Computed properties of BaCa3Au6Cu2 (R3m)

BaCa3Au6Cu2 was built from Ca2Pt3Cu (R-3m; itself a constructed crystal) by replacing 25% of the Ca by Ba in an ordered pattern, then replacing Pt by Au.

Our DFT code relaxed the cell in r2SCAN, with our DFT code's soft PAW datasets, plane waves to 500 eV, Gaussian smearing of 0.1 eV. A copy was also relaxed with the hybrid HSE06 (our DFT code), PBEsol (our DFT code) and the machine-learned potential MACE-MPA-0.

Computing times, on virtual CPUs of a shared AMD EPYC server
Method | k-points | One run
r2SCAN (our DFT code) | 6×6×6 | 2.4 min on 1 CPU
r2SCAN (VASP) | 6×6×6 | not given
PBEsol (our DFT code) | 6×6×6 | 1.7 min on 1 CPU
mBEEF (VASP) | 6×6×6 | not given
r2SCAN+rVV10 (our DFT code) | 6×6×6 | 2.1 min on 1 CPU
HSE06 (our DFT code) | 6×6×6 | 4 min on 12 CPUs
MACE-MPA-0 | n/a | under 1 s on 1 CPU
One run is the wall time to compute the 12-atom cell from scratch, at fixed geometry with those k-points, plus any analysis of its bands, orbitals and charges, which differs between methods.

HSE06 tends to make a metal's bands too wide and its moments too large, so a GGA is often nearer to measurement. The density of states is a broadened average over interpolated bands, and can be 20% or more from the value at the Fermi level itself.

{"space_group": "R3m (No. 160, hexagonal axes)", "abc_angstrom": [5.839, 5.839, 25.736], "angles": [90, 90, 120], "sites": [["Ba", "3a", 0, 0, 0.1863], ["Ca", "3a", 0, 0, 0.6867], ["Ca", "3a", 0, 0, 0.3153], ["Ca", "3a", 0, 0, 0.8139], ["Cu", "3a", 0, 0, 0.0001], ["Cu", "3a", 0, 0, 0.4989], ["Au", "9b", 0.1688, 0.3376, 0.0802], ["Au", "9b", 0.0002, 0.5001, 0.2528]]}

Property | r2SCAN | HSE06 | PBEsol | MACE-MPA-0
Formation energy (eV/atom) | −0.502 | −0.454 | −0.479 | −0.472
Volume per atom (Å³) | 21.10 | 21.62 | 20.34 | 21.71
Bulk modulus (GPa) | n/a | n/a | n/a | 57
Density of states within 0.4 eV of E_F (states/eV per atom) | 0.49 | 0.43 | 0.54 | n/a

It has no band gap in r2SCAN. It has none in HSE06 either.

At 0 K, MACE-MPA-0 finds no imaginary vibration in a supercell of 48 atoms.